Relaxed surfaces of ZnTiO3 (R-3)

Miller indices refer to the conventional cell with roughly a = 5.1 Å, c = 14.1 Å. A slab's termination, or an adsorbate's site, needn't be the most stable one. Unless it was free, the lattice is the bulk crystal's, which may come from another functional.

A (0001) slab with NH3 added as an adsorbate (H3NO36Ti12Zn12), relaxed in r2SCAN with the first 30 atoms held:
64
Lattice="0 8.7833 0 -7.6066 4.3917 0 0 0 23.1943" pbc="T T F"
Zn 0 0 6.703
Zn -2.536 4.392 6.703
Zn -5.071 8.783 6.703
O -1.65 2.764 6.937
O -4.388 4.438 6.937
O -6.64 5.972 6.937
O -1.569 5.972 6.937
O -4.185 7.156 6.937
O -6.923 8.83 6.937
O -1.852 8.83 6.937
O -4.104 10.364 6.937
O -6.721 11.548 6.937
Ti -5.071 2.928 7.755
Ti 0 2.928 7.755
Ti -2.536 7.319 7.755
Ti -2.536 1.464 8.249
Ti -5.071 5.856 8.249
Ti 0 5.856 8.249
O -0.859 1.599 9.115
O -3.491 2.848 9.115
O -5.792 4.336 9.115
O -0.721 4.336 9.115
O -3.394 5.991 9.115
O -6.027 7.24 9.115
O -0.956 7.24 9.115
O -3.257 8.727 9.115
O -5.93 10.383 9.115
Zn 0 0 10.02
Zn -2.536 4.392 10.02
Zn -5.071 8.783 10.02
Zn -5.071 2.928 10.667
Zn 0 2.928 10.697
Zn -2.535 7.32 10.661
O -1.83 2.988 11.563
O -4.121 4.466 11.589
O -6.743 5.705 11.563
O -1.68 5.727 11.58
O -4.343 7.375 11.579
O -6.64 8.876 11.563
O -1.584 8.858 11.582
O -4.213 10.12 11.589
O -6.879 11.765 11.59
Ti -2.526 1.471 12.449
Ti 0.001 5.845 12.448
Ti -5.082 5.862 12.447
Ti -0.004 0.009 12.932
Ti -2.527 4.391 12.931
Ti -5.077 8.776 12.93
O -0.963 1.361 13.732
O -0.877 4.547 13.729
O -5.767 7.27 13.727
O -3.206 2.883 13.776
O -5.964 4.566 13.776
O -3.503 5.731 13.767
O -0.676 7.278 13.768
O -3.429 8.952 13.768
O -6.043 10.119 13.776
Zn -5.071 2.928 13.898
Zn -2.536 7.32 13.909
Zn -0.001 2.929 14.257
N -7.585 7.345 16.32
H -0.797 2.484 16.686
H -6.757 6.873 16.662
H -7.576 8.3 16.655
